Relaxed structures: P4/mmm MnGa(001) on Pm-3m NiAl(110)

3 cells of MnGa(001) on 2 of NiAl(110), with [100] along [001]; the film is strained by +3.3% and −2.6% in the plane and −0.4% along its normal. The learned potential PET-MAD placed the film on the substrate, for up to three pairs of terminations. DFT then relaxed up to 6 Å on each side of the interface, with the rest of the substrate held and the rest of the film rigid, and the same atoms of each slab alone.

The interface (12 Al, 12 Ga, 12 Mn and 12 Ni atoms), relaxed in r2SCAN+rVV10:
48
Lattice="2.8572 0 0 0 8.0815 0 0 0 38.4" pbc="T T F"
Al 1.428 0.004 6.704
Al 1.428 4.044 6.704
Ni 0 2.023 6.842
Ni 0 6.063 6.842
Ni 2.856 0 8.819
Al 1.428 2.02 8.764
Ni 2.856 4.04 8.819
Al 1.428 6.061 8.764
Al 1.428 0 10.796
Ni 0 2.02 10.787
Al 1.428 4.041 10.796
Ni 0 6.061 10.787
Ni 2.857 0.001 12.807
Al 1.428 2.021 12.842
Ni 2.857 4.041 12.806
Al 1.428 6.062 12.794
Al 1.427 0.016 14.811
Al 1.427 4.031 14.81
Ni 2.856 6.064 14.787
Ni 2.856 2.023 14.926
Ni 2.856 4.102 16.76
Al 1.427 6.065 16.789
Ni 2.856 8.029 16.763
Al 1.426 2.026 17.017
Mn 2.853 6.072 19.002
Mn 2.851 0.704 19.057
Mn 2.851 3.357 19.056
Ga 1.423 4.725 20.81
Ga 1.423 7.419 20.81
Ga 1.423 2.031 20.853
Mn 2.852 0.677 22.636
Mn 2.852 3.385 22.636
Mn 2.852 6.072 22.628
Ga 1.423 2.031 24.449
Ga 1.423 4.725 24.449
Ga 1.423 7.419 24.449
Mn 2.852 0.684 26.263
Mn 2.852 3.378 26.263
Mn 2.852 6.072 26.263
Ga 1.423 2.031 28.077
Ga 1.423 4.725 28.077
Ga 1.423 7.419 28.077
Mn 2.852 0.684 29.891
Mn 2.852 3.378 29.891
Mn 2.852 6.072 29.891
Ga 1.423 2.031 31.704
Ga 1.423 4.725 31.704
Ga 1.423 7.419 31.704

The strained slab of P4/mmm MnGa(001) alone (12 Ga and 12 Mn atoms), relaxed in r2SCAN+rVV10:
24
Lattice="2.8572 0 0 0 8.0815 0 0 0 25.92" pbc="T T F"
Mn 2.853 0.684 6.632
Mn 2.853 3.377 6.632
Mn 2.853 6.071 6.632
Ga 1.424 2.03 8.429
Ga 1.424 4.724 8.429
Ga 1.424 7.418 8.429
Mn 2.853 0.684 10.234
Mn 2.853 3.377 10.234
Mn 2.853 6.071 10.234
Ga 1.424 2.03 12.053
Ga 1.424 4.724 12.053
Ga 1.424 7.418 12.053
Mn 2.853 0.684 13.867
Mn 2.853 3.377 13.867
Mn 2.853 6.071 13.867
Ga 1.424 2.03 15.681
Ga 1.424 4.724 15.681
Ga 1.424 7.418 15.681
Mn 2.853 0.684 17.495
Mn 2.853 3.377 17.495
Mn 2.853 6.071 17.495
Ga 1.424 2.03 19.308
Ga 1.424 4.724 19.308
Ga 1.424 7.418 19.308
